Relaxed point defects in SbTaO5 (Cc)

Each is one defect in a periodic cell, named by the atoms that it adds and removes. Nearby atoms may have rearranged, and its site needn't be the most stable one. Unless it was free, the lattice is the bulk crystal's, which may come from another functional.

O in place of one Sb atom (O51Sb9Ta10, charge -2, atomic moments summing to 0.9 μB), loosely relaxed in r2SCAN+rVV10:
70
Lattice="6.438 -7.1814 0.0235 -7.767 -2.3938 5.2462 -5.109 -7.1814 -5.2931" pbc="T T T"
O 0.594 -14.282 -4.573
Ta -0.784 -13.21 -4.128
O 2.594 -12.48 -3.861
Sb -3.604 -10.712 -3.841
O -1.896 -14.703 -3.277
O -1.765 -10.017 -3.337
O 1.928 -11.438 -3.159
O -4.398 -9.221 -2.918
O -7.23 -9.875 -2.481
O -0.684 -12.366 -2.425
O -0.767 -7.595 -2.405
O -3.267 -11.625 -2.031
O 3.104 -9.239 -1.979
O -3.292 -6.859 -1.836
Ta -1.296 -10.813 -1.454
Ta -1.548 -6.054 -1.547
O 0.422 -10.05 -1.432
Ta -7.785 -8.328 -1.433
O -6.056 -7.633 -1.421
O -6.035 -12.461 -1.338
O 0.234 -5.27 -1.297
Sb -4.253 -8.401 -1.188
Sb 1.996 -5.986 -1.172
Sb -4.212 -13.119 -1.125
Sb 2.193 -10.776 -1.118
O -8.807 -11.657 -0.795
O -2.433 -9.26 -0.672
O 3.777 -6.772 -0.72
O -2.513 -4.442 -0.663
O -2.491 -13.994 -0.61
O -5.011 -9.953 -0.283
O -5.069 -5.146 -0.31
O 1.365 -2.806 -0.31
O 1.299 -7.543 -0.196
O -5.199 -14.684 0.046
O -1.461 -2.21 0.114
O -7.908 -14.032 0.189
O -1.446 -11.642 0.17
O -7.829 -9.216 0.173
O -1.485 -6.834 0.257
O -10.264 -10.115 0.553
O -3.959 -12.303 0.677
O -4.023 -7.594 0.678
O 2.394 -5.16 0.652
O -3.987 -2.75 0.657
O -6.731 -11.48 1.186
Ta -8.51 -10.759 1.159
Ta -2 -8.387 1.177
Ta -1.985 -3.648 1.221
O -0.303 -9.168 1.253
O -6.721 -6.694 1.282
O -0.271 -4.36 1.35
Sb -4.924 -5.97 1.448
Ta -8.435 -5.928 1.366
Sb -4.961 -10.701 1.496
Sb 1.458 -8.368 1.516
O -3.081 -5.211 1.933
O -3.154 -9.91 2.041
O -9.402 -7.411 2.055
O -5.832 -9.2 2.348
O -5.652 -4.405 2.333
O 0.607 -6.929 2.563
O -2.131 -7.595 2.878
O -8.499 -4.896 2.869
O -4.675 -6.826 3.265
O -4.614 -2.037 3.28
O -0.813 -9.947 3.804
Ta -2.648 -6.011 3.845
Ta -2.57 -10.504 4.039
Sb -5.539 -3.651 4.099

O in place of one Sb atom (O51Sb9Ta10, charge -4, atomic moments summing to 0.9 μB), loosely relaxed in r2SCAN+rVV10:
70
Lattice="6.438 -7.1814 0.0235 -7.767 -2.3938 5.2462 -5.109 -7.1814 -5.2931" pbc="T T T"
O 0.648 -14.404 -4.648
Ta -0.545 -13.155 -4.078
Sb -3.606 -10.731 -3.799
O 1.419 -12.332 -3.365
O -1.795 -14.677 -3.289
O -1.77 -10 -3.297
O -4.385 -9.224 -2.875
O -7.244 -9.861 -2.48
O -0.738 -7.556 -2.422
O -0.774 -12.38 -2.319
O -3.332 -11.614 -1.969
O 3.185 -9.08 -1.928
O -3.255 -6.873 -1.817
Ta -1.536 -6.015 -1.52
O -6.044 -12.378 -1.39
Ta -1.344 -10.83 -1.398
Ta -7.772 -8.312 -1.425
O -6.035 -7.621 -1.412
O 0.301 -9.982 -1.317
O 0.268 -5.269 -1.267
Sb 2.135 -10.828 -1.229
Sb -4.235 -8.385 -1.152
Sb -4.261 -13.181 -1.1
Sb 2.05 -5.952 -1.117
O -8.801 -11.622 -0.795
O 3.85 -6.684 -0.672
O -2.48 -14 -0.593
O -2.447 -9.24 -0.63
O -2.475 -4.504 -0.585
O -5.323 -14.693 -0.274
O 1.383 -2.783 -0.26
O -5.021 -9.924 -0.238
O 1.356 -7.534 -0.212
O -5.118 -5.159 -0.245
O -7.998 -13.963 0.143
O -1.477 -2.233 0.109
O -7.799 -9.244 0.167
O -1.497 -11.604 0.263
O -1.437 -6.855 0.259
O -10.234 -10.102 0.569
O -3.99 -2.767 0.623
O -4.006 -12.327 0.724
O -4.007 -7.575 0.703
O 2.433 -5.143 0.714
O -5.218 -15.086 1.107
Ta -8.491 -10.775 1.186
Ta -1.939 -8.39 1.197
Ta -2.014 -3.647 1.207
O -6.697 -11.505 1.27
O -0.239 -9.136 1.289
O -6.757 -6.709 1.316
O -0.285 -4.338 1.346
Ta -8.474 -5.934 1.386
Sb -4.928 -10.67 1.538
Sb 1.543 -8.347 1.499
Sb -4.957 -5.978 1.47
O -3.105 -5.206 1.943
O -3.102 -9.874 2.036
O -9.441 -7.404 2.089
O -5.782 -9.146 2.38
O -5.649 -4.406 2.372
O 0.694 -6.867 2.481
O -2.111 -7.55 2.869
O -8.506 -4.929 2.9
O -4.678 -6.797 3.282
O -4.596 -2.007 3.284
O -0.821 -9.981 3.75
Ta -2.635 -5.959 3.809
Ta -2.597 -10.506 4.054
Sb -5.544 -3.624 4.12

O in place of one Sb atom (O51Sb9Ta10, charge -6, atomic moments summing to 0.9 μB), loosely relaxed in r2SCAN+rVV10:
70
Lattice="6.438 -7.1814 0.0235 -7.767 -2.3938 5.2462 -5.109 -7.1814 -5.2931" pbc="T T T"
O 0.628 -14.435 -4.678
Ta -0.542 -13.154 -4.083
Sb -3.607 -10.703 -3.801
O -1.779 -14.696 -3.305
O 1.239 -12.425 -3.336
O -1.745 -9.987 -3.33
O -4.371 -9.175 -2.88
O -7.238 -9.855 -2.479
O -0.721 -7.553 -2.433
O -0.857 -12.424 -2.309
O -3.336 -11.542 -2.01
O 3.266 -8.909 -1.852
O -3.245 -6.867 -1.803
Ta -1.527 -6.006 -1.506
O -6.159 -12.332 -1.443
Ta -1.378 -10.849 -1.404
Ta -7.77 -8.288 -1.412
O -6.021 -7.618 -1.387
Sb 2.133 -10.872 -1.334
O 0.253 -10.003 -1.343
O 0.283 -5.264 -1.265
Sb -4.33 -13.209 -1.123
Sb -4.222 -8.383 -1.134
Sb 2.058 -5.954 -1.125
O -8.833 -11.612 -0.792
O 3.879 -6.62 -0.695
O -2.436 -9.225 -0.63
O -2.41 -14.037 -0.548
O -2.4 -4.55 -0.544
O 1.368 -2.749 -0.257
O -5.379 -14.806 -0.209
O -4.989 -9.93 -0.217
O 1.389 -7.554 -0.248
O -5.118 -5.158 -0.247
O -7.755 -9.284 0.144
O -1.471 -2.248 0.118
O -8.017 -13.934 0.153
O -1.383 -6.889 0.243
O -1.494 -11.602 0.271
O -10.215 -10.079 0.577
O -3.972 -2.789 0.621
O -3.993 -7.559 0.706
O 2.419 -5.129 0.696
O -3.979 -12.307 0.858
O -5.295 -15.105 1.172
Ta -8.462 -10.784 1.186
Ta -1.89 -8.403 1.206
Ta -2.03 -3.652 1.218
O -6.658 -11.495 1.308
O -0.21 -9.189 1.255
O -6.774 -6.697 1.333
O -0.278 -4.319 1.349
Ta -8.516 -5.927 1.385
Sb 1.57 -8.381 1.466
Sb -4.984 -5.965 1.454
Sb -4.879 -10.656 1.578
O -3.135 -5.21 1.927
O -3.049 -9.844 2.01
O -9.429 -7.439 2.078
O -5.764 -9.106 2.354
O 0.688 -6.919 2.406
O -5.643 -4.396 2.387
O -2.082 -7.54 2.862
O -8.495 -4.946 2.921
O -4.696 -6.786 3.269
O -4.586 -2 3.289
O -0.83 -9.974 3.718
Ta -2.701 -5.968 3.793
Ta -2.624 -10.517 4.063
Sb -5.556 -3.587 4.127

Ta in place of one O atom (O49Sb10Ta11, charge +1), loosely relaxed in r2SCAN+rVV10:
70
Lattice="6.438 -7.1814 0.0235 -7.767 -2.3938 5.2462 -5.109 -7.1814 -5.2931" pbc="T T T"
Ta -0.784 -13.234 -3.988
O -5.462 -6.764 -4.033
Sb -3.698 -6.005 -3.911
Sb -3.506 -10.73 -3.797
O -1.742 -9.939 -3.253
O -1.735 -14.748 -3.222
O 2.038 -11.616 -2.966
O -4.458 -9.273 -2.969
O -7.224 -9.937 -2.433
O -0.701 -7.556 -2.414
O -0.723 -12.32 -2.335
O -3.322 -6.867 -2.099
O -3.294 -11.588 -1.915
O 3.069 -9.151 -1.92
O 0.072 -4.962 -1.925
Ta -1.448 -5.956 -1.616
O -6.06 -12.451 -1.442
Ta -7.804 -8.35 -1.412
O -6.054 -7.698 -1.373
Ta -1.273 -10.826 -1.316
Sb 1.988 -5.963 -1.295
Sb 2.213 -10.847 -1.242
O 0.435 -10.01 -1.245
Sb -4.275 -8.469 -1.227
Sb -4.165 -13.106 -0.958
O -2.433 -9.223 -0.759
O -8.875 -11.62 -0.702
O -2.405 -4.439 -0.725
O -2.406 -13.985 -0.578
O 3.968 -6.791 -0.6
O -4.991 -5.197 -0.361
O -5.082 -14.695 -0.338
O -4.991 -10.025 -0.322
O 1.444 -2.823 -0.288
O -1.044 -6.87 0.059
O -7.911 -9.27 0.202
O -1.351 -1.934 0.208
O -1.456 -11.715 0.29
O -7.813 -14.008 0.361
O -3.832 -7.494 0.527
O -10.43 -9.974 0.578
O -3.861 -2.951 0.614
O -3.942 -12.334 0.804
O 2.542 -5.126 0.866
Ta -2.021 -8.499 1.128
O -6.574 -6.725 1.142
Ta -1.992 -3.375 1.144
O -6.71 -11.576 1.222
Ta -8.412 -10.828 1.213
O -0.276 -4.41 1.162
Sb 1.514 -8.482 1.304
O -0.39 -9.284 1.353
Ta -8.312 -6.115 1.393
Sb -4.822 -5.942 1.38
Sb -4.953 -10.735 1.467
O -9.653 -7.6 1.8
Ta -0.966 -6.218 1.93
O -2.817 -5.239 1.871
O -3.173 -9.925 1.988
O -5.729 -9.149 2.17
O -5.581 -4.416 2.305
O 0.747 -6.754 2.533
O -8.549 -4.99 2.842
O -2.159 -7.585 2.915
O -4.573 -6.765 3.214
O -4.636 -2.031 3.211
Ta -2.639 -10.576 3.819
O -0.895 -9.974 3.932
Ta -2.783 -6.063 4.041
Sb -5.573 -3.631 4.061

Ta in place of one O atom (O49Sb10Ta11, charge +3), loosely relaxed in r2SCAN+rVV10:
70
Lattice="6.438 -7.1814 0.0235 -7.767 -2.3938 5.2462 -5.109 -7.1814 -5.2931" pbc="T T T"
Ta -0.719 -13.25 -4.041
O -5.405 -6.751 -4.049
Sb -3.655 -5.964 -3.904
Sb -3.495 -10.753 -3.829
O -1.672 -14.768 -3.26
O -1.74 -9.927 -3.262
O 2.063 -11.586 -2.965
O -4.492 -9.315 -3.009
O -0.661 -12.327 -2.356
O -7.215 -9.964 -2.377
O -0.69 -7.558 -2.35
O -3.332 -6.882 -2.106
O -3.267 -11.559 -1.931
O 3.051 -9.161 -1.909
O -6.08 -12.6 -1.603
Ta -1.42 -5.899 -1.615
O 0.21 -5.105 -1.552
Ta -1.218 -10.823 -1.432
Ta -7.824 -8.354 -1.407
O -6.087 -7.675 -1.362
Sb -4.336 -8.468 -1.297
Sb 2.011 -6.095 -1.257
Sb 2.236 -10.875 -1.21
O 0.457 -10.002 -1.192
Sb -4.143 -13.081 -0.992
O -2.44 -9.2 -0.789
O -8.889 -11.577 -0.702
O -2.385 -4.409 -0.733
O -2.37 -13.917 -0.62
O 4.084 -6.844 -0.6
O -5.019 -14.686 -0.359
O -4.995 -5.234 -0.352
O -4.958 -10.053 -0.333
O 1.442 -2.803 -0.294
O -1.461 -6.811 0.134
O -7.913 -9.217 0.235
O -7.805 -14.024 0.263
O -1.459 -11.526 0.305
O -1.288 -2.039 0.285
O -10.424 -9.952 0.575
O -3.944 -7.596 0.562
O -3.809 -3 0.647
O -3.965 -12.318 0.778
O 2.583 -5.127 0.813
Ta -2.297 -8.689 1.06
O -6.779 -11.603 1.162
Ta -8.45 -10.751 1.24
O -0.258 -4.55 1.242
Ta -1.985 -3.485 1.234
Sb 1.659 -8.474 1.291
O -6.631 -6.69 1.262
Ta -8.327 -5.97 1.263
Sb -4.838 -5.941 1.407
Sb -5.042 -10.778 1.465
O -0.488 -8.595 1.49
O -9.573 -7.554 1.827
Ta -0.801 -6.399 1.873
O -2.855 -5.256 1.887
O -3.182 -10.032 2.015
O -5.755 -9.154 2.139
O -5.577 -4.365 2.288
O 0.951 -6.695 2.481
O -2.218 -7.472 2.723
O -8.555 -5.104 2.87
O -4.606 -6.785 3.247
O -4.622 -2.005 3.219
Ta -2.633 -10.725 3.916
O -0.93 -9.993 3.864
Ta -2.881 -5.99 4.004
Sb -5.599 -3.601 4.055

Ta in place of one O atom (O49Sb10Ta11, charge +5), loosely relaxed in r2SCAN+rVV10:
70
Lattice="6.438 -7.1814 0.0235 -7.767 -2.3938 5.2462 -5.109 -7.1814 -5.2931" pbc="T T T"
Ta -0.512 -13.126 -3.997
O -5.237 -6.582 -3.932
Sb -3.458 -5.657 -3.904
Sb -3.782 -10.731 -3.789
O -1.8 -14.69 -3.349
O -1.911 -9.933 -3.256
O 1.956 -11.367 -2.944
O -4.532 -9.22 -2.846
O -0.927 -7.237 -2.783
O -7.254 -9.93 -2.406
O -0.81 -12.299 -2.326
O -3.406 -11.571 -1.972
O 3.064 -9.187 -1.9
O -3.277 -6.884 -1.796
O 0.354 -5.501 -1.707
Ta -7.84 -8.295 -1.622
Ta -1.372 -10.72 -1.46
O -6.085 -12.323 -1.376
O -6.14 -7.616 -1.38
Sb -4.319 -13.22 -1.321
O 0.283 -9.934 -1.339
Ta -1.619 -6.066 -1.252
Sb 2.047 -10.807 -1.133
Sb -4.353 -8.411 -1.12
Sb 2.232 -5.905 -0.904
O -8.921 -11.639 -0.848
O -2.518 -4.444 -0.68
O -2.507 -13.962 -0.639
O -2.586 -9.274 -0.613
O 4.047 -6.759 -0.548
O -5.248 -14.647 -0.435
O 1.381 -7.527 -0.3
O -5.124 -5.214 -0.294
O 1.337 -2.829 -0.284
O -5.384 -9.677 0.077
O -8.069 -9.18 0.111
O -7.926 -13.889 0.299
O -1.341 -11.458 0.316
O -1.405 -6.935 0.282
O -1.477 -2.068 0.283
O -10.461 -10.075 0.478
O -3.959 -12.375 0.583
O -4.029 -2.794 0.631
O -4.001 -7.568 0.713
O 2.451 -5.073 0.813
Ta -8.8 -10.993 0.953
Ta -8.451 -5.743 1.071
O -6.811 -6.92 1.181
O -0.38 -4.419 1.186
O -0.323 -9.178 1.263
Ta -2.05 -8.548 1.273
Ta -2.069 -3.621 1.257
Sb 1.442 -8.362 1.425
O -6.892 -11.037 1.457
Sb -4.898 -10.93 1.5
Sb -4.888 -5.958 1.462
Ta -7.062 -8.793 1.722
O -3.132 -10.08 1.958
O -3.129 -5.192 1.978
O 0.682 -6.785 2.236
O -5.921 -4.55 2.276
O -5.429 -9.213 2.565
O -8.739 -5.279 2.823
O -2.135 -7.59 2.871
O -4.714 -2.058 3.196
O -4.67 -6.808 3.316
O -1.065 -10.072 3.836
Ta -2.599 -6.046 3.841
Ta -2.763 -10.799 3.926
Sb -5.739 -3.666 3.969

Ta in place of one O atom (O49Sb10Ta11, charge +7), loosely relaxed in r2SCAN+rVV10:
70
Lattice="6.438 -7.1814 0.0235 -7.767 -2.3938 5.2462 -5.109 -7.1814 -5.2931" pbc="T T T"
Ta -4.991 -8.572 -4.429
Ta -0.788 -13.135 -4.009
O -5.405 -6.791 -3.815
Sb -3.542 -11.07 -3.67
Sb -3.55 -5.786 -3.74
O -1.836 -14.711 -3.267
O -1.852 -10.048 -3.22
O 1.962 -11.547 -2.867
O -4.326 -9.255 -2.772
O -7.111 -9.68 -2.481
O -0.843 -7.5 -2.364
O -0.831 -12.389 -2.331
O 3.074 -9.191 -2.01
O -3.35 -6.783 -1.952
O -3.344 -11.623 -1.84
O -6.119 -12.376 -1.352
Ta -8.128 -8.469 -1.369
Ta -1.273 -10.793 -1.306
O 0.388 -10.007 -1.305
Sb 2.189 -6.072 -1.258
Ta -1.254 -5.909 -1.347
O 0.437 -5.182 -1.322
Sb -4.363 -13.217 -1.132
Sb 2.151 -10.818 -1.103
Sb -4.002 -8.386 -1.026
O -2.509 -13.991 -0.619
O -8.975 -11.632 -0.627
O -2.324 -9.201 -0.583
O 3.99 -6.824 -0.65
O -2.443 -4.37 -0.602
O -5.233 -9.717 -0.381
O 1.335 -7.569 -0.369
O -5.114 -14.789 -0.273
O -5.067 -5.204 -0.27
O 1.338 -2.713 0.008
O -8.184 -9.312 0.231
O -1.554 -1.963 0.221
O -7.896 -14.013 0.326
O -1.433 -11.619 0.335
O -1.388 -6.783 0.31
O -4.051 -12.298 0.641
O 2.471 -5.27 0.645
O -10.744 -10.018 0.672
O -3.898 -7.519 0.728
O -3.974 -2.75 0.695
O -6.719 -6.845 1.121
O -6.807 -11.535 1.22
Ta -8.389 -6.023 1.207
Ta -8.524 -10.902 1.335
Sb -5.051 -10.72 1.318
Ta -1.887 -8.311 1.317
O -0.343 -4.14 1.326
Ta -2.171 -3.686 1.324
O -0.233 -9.145 1.437
Sb 1.491 -8.249 1.388
Sb -4.98 -5.998 1.473
O -3.138 -9.908 1.883
O -9.537 -7.531 2.011
O -3.184 -5.135 2.079
O -5.763 -9.196 2.239
O -5.859 -4.475 2.344
O 0.724 -6.723 2.357
O -8.544 -5.178 2.882
O -2.101 -7.552 2.992
O -4.675 -6.811 3.298
O -4.681 -2.019 3.297
Ta -2.913 -10.789 3.578
Ta -2.683 -6.007 3.945
Sb -5.551 -3.681 4.014
O -7.488 -3.069 4.194

Ta in place of one O atom (O49Sb10Ta11, charge -1), loosely relaxed in r2SCAN+rVV10:
70
Lattice="6.438 -7.1814 0.0235 -7.767 -2.3938 5.2462 -5.109 -7.1814 -5.2931" pbc="T T T"
Ta -0.745 -13.239 -4.03
O -5.425 -6.77 -4.001
Sb -3.665 -6.007 -3.871
Sb -3.466 -10.782 -3.775
O -1.676 -9.985 -3.275
O -1.668 -14.74 -3.206
O 2.059 -11.605 -2.961
O -4.403 -9.283 -2.992
O -0.73 -7.466 -2.495
O -0.767 -12.322 -2.392
O -7.173 -9.867 -2.426
O -3.328 -6.86 -2.078
O -3.272 -11.622 -1.931
O 3.099 -9.105 -1.931
Ta -1.409 -5.908 -1.569
O 0.183 -5.037 -1.618
O 0.486 -9.698 -1.472
O -6.062 -12.537 -1.415
Ta -7.745 -8.286 -1.381
Ta -1.058 -10.824 -1.295
Sb 2.166 -10.739 -1.278
O -5.969 -7.706 -1.308
Sb 1.991 -6.085 -1.259
Sb -4.174 -8.545 -1.25
Sb -4.222 -13.1 -0.985
O -2.293 -9.313 -0.857
O -8.87 -11.61 -0.696
O -2.539 -4.493 -0.704
O -2.438 -13.96 -0.624
O 4.047 -6.837 -0.584
O -5.625 -4.714 -0.491
O -4.938 -10.108 -0.384
O -5.02 -14.743 -0.31
O 1.454 -2.79 -0.219
O -1.081 -6.932 0.039
O -7.894 -9.292 0.166
O -1.341 -1.994 0.203
O -7.796 -14.005 0.334
O -1.581 -11.617 0.33
O -3.716 -7.728 0.437
O -10.397 -9.966 0.611
O -3.857 -2.987 0.638
O -4.005 -12.36 0.804
O 2.526 -5.189 0.833
Ta -2.011 -8.537 1.088
O -6.665 -11.545 1.196
Ta -8.386 -10.853 1.206
O -6.799 -6.743 1.158
Sb -5.049 -5.796 1.169
O -0.246 -4.412 1.182
Ta -1.983 -3.412 1.203
O -0.339 -9.351 1.254
Sb 1.516 -8.503 1.346
Ta -8.46 -5.981 1.317
Sb -4.931 -10.689 1.438
O -9.622 -7.565 1.845
Ta -0.982 -6.233 1.924
O -3.127 -9.996 1.995
O -2.654 -5.183 2.009
O -5.681 -9.073 2.1
O -5.745 -4.404 2.402
O 0.741 -6.783 2.524
O -2.154 -7.626 2.888
O -8.56 -5.085 2.931
O -4.599 -2.036 3.235
O -4.63 -6.859 3.451
Ta -2.603 -10.612 3.834
O -0.893 -9.944 3.964
Ta -2.941 -6.139 3.969
Sb -5.572 -3.615 4.106

Ta in place of one O atom (O49Sb10Ta11, charge -3), loosely relaxed in r2SCAN+rVV10:
70
Lattice="6.438 -7.1814 0.0235 -7.767 -2.3938 5.2462 -5.109 -7.1814 -5.2931" pbc="T T T"
Ta -0.751 -13.187 -4.047
O -5.438 -6.643 -3.968
Sb -3.839 -5.518 -3.883
Sb -3.611 -10.727 -3.806
O -1.799 -14.747 -3.316
O -1.733 -10.019 -3.297
O -4.252 -9.068 -3.053
O 1.78 -11.374 -2.815
O -0.844 -7.256 -2.709
O -0.85 -12.417 -2.367
O -7.247 -9.856 -2.409
O -3.317 -11.595 -2.04
O -3.332 -6.749 -1.856
O 3.341 -9.317 -1.836
O -6.183 -12.26 -1.691
Ta -1.246 -10.804 -1.398
Ta -7.737 -8.262 -1.449
Sb -4.426 -13.103 -1.305
O 0.362 -9.885 -1.34
O -6.039 -7.519 -1.338
Ta -1.449 -5.945 -1.278
Sb -4.212 -8.387 -1.249
Sb 2.187 -10.668 -1.062
Sb 2.105 -5.954 -1.1
O 0.279 -5.254 -1.148
O -2.803 -14.232 -0.766
O -8.798 -11.687 -0.761
O -2.379 -9.347 -0.759
O -5.13 -9.949 -0.637
O 3.981 -6.819 -0.63
O -2.448 -4.432 -0.538
O -5.673 -14.34 -0.421
O 1.469 -7.611 -0.28
O -5.044 -5.015 -0.297
O 1.523 -2.817 -0.254
O -7.614 -9.429 0.082
O -1.325 -11.748 0.173
O -1.401 -7.05 0.189
O -8.036 -13.969 0.332
O -10.122 -9.958 0.434
O -4.05 -12.279 0.47
O -1.445 -2.063 0.451
O -3.82 -7.976 0.663
O 2.384 -5.216 0.754
O -3.93 -2.761 0.756
Ta -8.985 -8.164 1.028
Ta -8.431 -11.002 1.096
O -6.718 -11.605 1.18
O -0.199 -9.231 1.25
Ta -1.995 -8.636 1.215
O -7.593 -6.87 1.247
Sb -5.062 -10.411 1.308
O -0.267 -4.309 1.277
Sb -5.127 -6.048 1.411
Ta -2.038 -3.732 1.4
Ta -2.4 -12.583 1.541
Sb 1.5 -8.361 1.491
O -2.629 -10.328 2.011
O -3.152 -5.265 2.003
O 0.639 -6.824 2.293
O -5.967 -8.889 2.364
O -5.815 -4.428 2.359
O -2.126 -7.698 2.817
O -4.644 -2.054 3.238
O -8.377 -5.254 3.307
O -4.539 -6.851 3.499
Ta -2.627 -6.179 3.856
Ta -2.63 -10.804 4.098
Sb -5.55 -3.654 4.053
O -7.332 -2.852 4.129

Ta in place of one O atom (O49Sb10Ta11, charge +2, atomic moments summing to 0.8 μB), loosely relaxed in r2SCAN+rVV10:
70
Lattice="6.438 -7.1814 0.0235 -7.767 -2.3938 5.2462 -5.109 -7.1814 -5.2931" pbc="T T T"
Ta -0.779 -13.251 -4.021
O -5.462 -6.769 -4.035
Sb -3.696 -6.011 -3.903
Sb -3.443 -10.674 -3.811
O -1.691 -9.913 -3.258
O -1.736 -14.755 -3.244
O 2.053 -11.603 -2.99
O -4.442 -9.249 -2.975
O -0.678 -12.331 -2.365
O -7.245 -9.958 -2.373
O -0.672 -7.555 -2.348
O -3.329 -6.875 -2.092
O -3.247 -11.55 -1.949
O 3.071 -9.165 -1.904
O 0.111 -5.019 -1.749
Ta -1.453 -5.944 -1.597
O -6.11 -12.506 -1.537
Ta -1.243 -10.859 -1.361
Ta -7.827 -8.327 -1.411
O -6.077 -7.694 -1.359
Sb 2.202 -10.864 -1.251
O 0.438 -9.998 -1.265
Sb 2.002 -6.029 -1.273
Sb -4.307 -8.472 -1.231
Sb -4.157 -13.097 -0.936
O -8.865 -11.599 -0.691
O -2.414 -9.219 -0.746
O -2.422 -4.439 -0.698
O -2.382 -13.97 -0.566
O 3.994 -6.817 -0.624
O -5.044 -5.201 -0.389
O -5.046 -14.724 -0.34
O -4.957 -10.074 -0.324
O 1.463 -2.797 -0.302
O -7.91 -9.237 0.217
O -1.216 -6.912 0.17
O -7.791 -14.05 0.258
O -1.451 -11.692 0.286
O -1.319 -1.943 0.288
O -3.874 -7.565 0.526
O -10.415 -9.974 0.584
O -3.897 -2.932 0.615
O 2.571 -5.103 0.84
O -3.913 -12.331 0.851
Ta -2.105 -8.671 1.114
O -6.731 -11.601 1.192
Ta -8.401 -10.767 1.243
O -6.602 -6.737 1.21
O -0.264 -4.325 1.17
Ta -2.087 -3.362 1.2
O -0.418 -9.297 1.34
Sb 1.478 -8.455 1.294
Ta -8.325 -6.079 1.369
Sb -4.834 -5.949 1.355
Sb -4.988 -10.771 1.477
O -9.623 -7.602 1.843
Ta -0.856 -6.032 1.852
O -2.858 -5.226 1.859
O -3.171 -9.965 2.013
O -5.744 -9.173 2.164
O -5.573 -4.423 2.323
O 0.773 -6.703 2.489
O -2.031 -7.456 2.665
O -8.531 -5.032 2.881
O -4.531 -6.828 3.225
O -4.655 -2.001 3.2
Ta -2.636 -10.661 3.896
O -0.926 -9.958 3.92
Ta -2.878 -6.014 4.006
Sb -5.588 -3.593 4.051

Ta in place of one O atom (O49Sb10Ta11, charge +4, atomic moments summing to 0.8 μB), loosely relaxed in r2SCAN+rVV10:
70
Lattice="6.438 -7.1814 0.0235 -7.767 -2.3938 5.2462 -5.109 -7.1814 -5.2931" pbc="T T T"
O -5.365 -6.77 -4.063
Ta -0.65 -13.283 -4.009
Sb -3.605 -5.961 -3.893
Sb -3.528 -10.742 -3.848
O -1.681 -14.767 -3.277
O -1.755 -9.944 -3.296
O 2.064 -11.6 -2.978
O -4.501 -9.305 -3.001
O -0.698 -12.323 -2.385
O -7.227 -9.969 -2.374
O -0.711 -7.567 -2.356
O -3.311 -6.869 -2.091
O -3.274 -11.566 -1.966
O 3.066 -9.188 -1.919
O -6.064 -12.598 -1.597
Ta -1.364 -5.905 -1.588
Ta -1.231 -10.792 -1.451
Ta -7.825 -8.365 -1.409
O -6.098 -7.657 -1.386
O 0.32 -5.212 -1.367
Sb -4.343 -8.449 -1.293
Sb 2.239 -10.892 -1.22
O 0.456 -10.017 -1.237
Sb 2.163 -6.011 -1.206
Sb -4.135 -13.086 -1
O -2.45 -9.203 -0.788
O -8.897 -11.568 -0.715
O -2.372 -4.413 -0.732
O -2.362 -13.915 -0.623
O 4.038 -6.837 -0.618
O -5.001 -5.244 -0.361
O -5.003 -14.689 -0.349
O -4.987 -10.011 -0.296
O 1.423 -2.785 -0.307
O -1.512 -6.819 0.145
O -7.902 -9.213 0.239
O -7.865 -14.048 0.254
O -1.446 -11.504 0.291
O -1.318 -2.008 0.298
O -10.413 -9.948 0.566
O -3.964 -7.605 0.583
O -3.839 -2.989 0.635
O 2.495 -5.171 0.705
O -3.954 -12.305 0.764
O -6.784 -11.603 1.149
Ta -2.298 -8.689 1.067
Ta -8.46 -10.751 1.228
Ta -8.313 -5.946 1.234
Ta -2.013 -3.473 1.228
Sb 1.655 -8.442 1.266
O -6.634 -6.703 1.296
O -0.29 -4.535 1.251
Sb -4.84 -5.937 1.401
Sb -5.049 -10.785 1.478
O -0.478 -8.594 1.461
O -9.518 -7.544 1.862
Ta -0.808 -6.389 1.865
O -2.872 -5.252 1.902
O -3.192 -10.033 2.021
O -5.773 -9.187 2.264
O -5.589 -4.373 2.282
O 0.943 -6.702 2.472
O -2.209 -7.465 2.73
O -8.534 -5.138 2.887
O -4.634 -1.993 3.189
O -4.594 -6.781 3.261
O -0.949 -9.994 3.846
Ta -2.635 -10.764 3.894
Ta -2.85 -5.958 4.013
Sb -5.608 -3.586 4.038
